Relaxed crystal structures

AgCuZnSiS4 (Pc), relaxed in HSE06:
{"group": "Pc", "cell": {"a": 6.279, "b": 6.443, "c": 9.998, "beta": 128.89}, "sites": [["Ag", "2a", 0, 0.1519, 0], ["Cu", "2a", 0.2488, 0.325, 0.749], ["Zn", "2a", 0.7496, 0.3227, 0.245], ["Si", "2a", 0.5047, 0.1843, 0.4979], ["S", "2a", 0.167, 0.2115, 0.4998], ["S", "2a", 0.4039, 0.3341, 0.2746], ["S", "2a", 0.5919, 0.1362, 0.9953], ["S", "2a", 0.8524, 0.3324, 0.7218]]}

Ag2ZnTiS4 (I-4), relaxed in HSE06:
{"group": "I-4", "cell": {"a": 5.74, "c": 10.751}, "sites": [["Ag", "2a", 0, 0, 0], ["Ag", "2c", 0, 0.5, 0.25], ["Zn", "2d", 0, 0.5, 0.75], ["Ti", "2b", 0, 0, 0.5], ["S", "8g", 0.289, 0.256, 0.1223]]}

AgCuZnSiS4 (I-4), relaxed in HSE06:
{"group": "I-4", "cell": {"a": 5.433, "c": 10.683}, "sites": [["Cu", "2a", 0, 0, 0], ["Ag", "2c", 0, 0.5, 0.25], ["Zn", "2d", 0, 0.5, 0.75], ["Si", "2b", 0, 0, 0.5], ["S", "8g", 0.2822, 0.2544, 0.1113]]}

AgCuZnSiS4 (I-4), relaxed in HSE06:
{"group": "I-4", "cell": {"a": 5.571, "c": 10.111}, "sites": [["Ag", "2a", 0, 0, 0], ["Cu", "2c", 0, 0.5, 0.25], ["Zn", "2d", 0, 0.5, 0.75], ["Si", "2b", 0, 0, 0.5], ["S", "8g", 0.2805, 0.283, 0.1255]]}

AgZn2AlS4 (I-42m), relaxed in HSE06:
{"group": "I-42m", "cell": {"a": 5.568, "c": 10.658}, "sites": [["Ag", "2a", 0, 0, 0], ["Al", "2b", 0, 0, 0.5], ["Zn", "4d", 0, 0.5, 0.25], ["S", "8i", 0.2715, 0.2715, 0.1282]]}

YAgZnAs2 (P3m1), relaxed in HSE06:
{"group": "P3m1", "cell": {"a": 4.227, "c": 6.856}, "sites": [["Y", "1a", 0, 0, 0], ["Ag", "1b", "1/3", "2/3", 0.6439], ["Zn", "1c", "2/3", "1/3", 0.3946], ["As", "1b", "1/3", "2/3", 0.2543], ["As", "1c", "2/3", "1/3", 0.7814]]}

AgCuZnGeS4 (I-4), relaxed in HSE06:
{"group": "I-4", "cell": {"a": 5.598, "c": 10.354}, "sites": [["Ag", "2a", 0, 0, 0], ["Cu", "2c", 0, 0.5, 0.25], ["Zn", "2d", 0, 0.5, 0.75], ["Ge", "2b", 0, 0, 0.5], ["S", "8g", 0.2727, 0.2759, 0.1291]]}

AgCuZnSiSe4 (I-4), relaxed in HSE06:
{"group": "I-4", "cell": {"a": 5.845, "c": 10.719}, "sites": [["Ag", "2a", 0, 0, 0], ["Cu", "2c", 0, 0.5, 0.25], ["Zn", "2d", 0, 0.5, 0.75], ["Si", "2b", 0, 0, 0.5], ["Se", "8g", 0.2747, 0.2788, 0.1264]]}

AgCuZnGeSe4 (I-4), relaxed in HSE06:
{"group": "I-4", "cell": {"a": 5.867, "c": 10.95}, "sites": [["Ag", "2a", 0, 0, 0], ["Cu", "2c", 0, 0.5, 0.25], ["Zn", "2d", 0, 0.5, 0.75], ["Ge", "2b", 0, 0, 0.5], ["Se", "8g", 0.2673, 0.2722, 0.1298]]}

AgCuZnSiS4 (Pna21), relaxed in HSE06:
{"group": "Pna2_1", "cell": {"a": 12.888, "b": 7.778, "c": 6.28}, "sites": [["Ag", "4a", 0.0758, 0.7419, 0], ["Cu", "4a", 0.3376, -0.004, -0.0003], ["Zn", "4a", 0.3385, 0.4919, 0.9958], ["Si", "4a", 0.0922, 0.2435, 0.9932], ["S", "4a", 0.1057, 0.2462, 0.3326], ["S", "4a", 0.0679, 0.7432, 0.4036], ["S", "4a", 0.3336, 0.9674, 0.3686], ["S", "4a", 0.3331, 0.5201, 0.3712]]}

AgCuZnSiS4 (P21/c), relaxed in HSE06:
{"group": "P2_1/n", "cell": {"a": 7.829, "b": 12.997, "c": 6.274, "beta": 90.31}, "sites": [["Ag", "4e", 0.7616, 0.4014, 0.3383], ["Cu", "4e", 0.5129, 0.1632, 0.3231], ["Zn", "4e", 0.0097, 0.1567, 0.3188], ["Si", "4e", 0.2571, 0.4047, 0.3181], ["S", "4e", 0.0362, 0.3285, 0.1944], ["S", "4e", 0.4791, 0.3314, 0.1958], ["S", "4e", 0.2618, 0.0643, 0.2633], ["S", "4e", 0.7558, 0.104, 0.1595]]}

Cu2ZnSiS4 (P21/c), no spin, relaxed in HSE06:
{"group": "P2_1/n", "cell": {"a": 7.564, "b": 12.973, "c": 6.23, "beta": 89.54}, "sites": [["Cu", "4e", 0.7563, 0.4276, 0.1955], ["Cu", "4e", 0.5165, 0.1669, 0.3254], ["Zn", "4e", 0.0004, 0.1617, 0.3179], ["Si", "4e", 0.2557, 0.4102, 0.3157], ["S", "4e", 0.0234, 0.3333, 0.2034], ["S", "4e", 0.4871, 0.3331, 0.2026], ["S", "4e", 0.2598, 0.0636, 0.299], ["S", "4e", 0.7528, 0.0891, 0.1618]]}
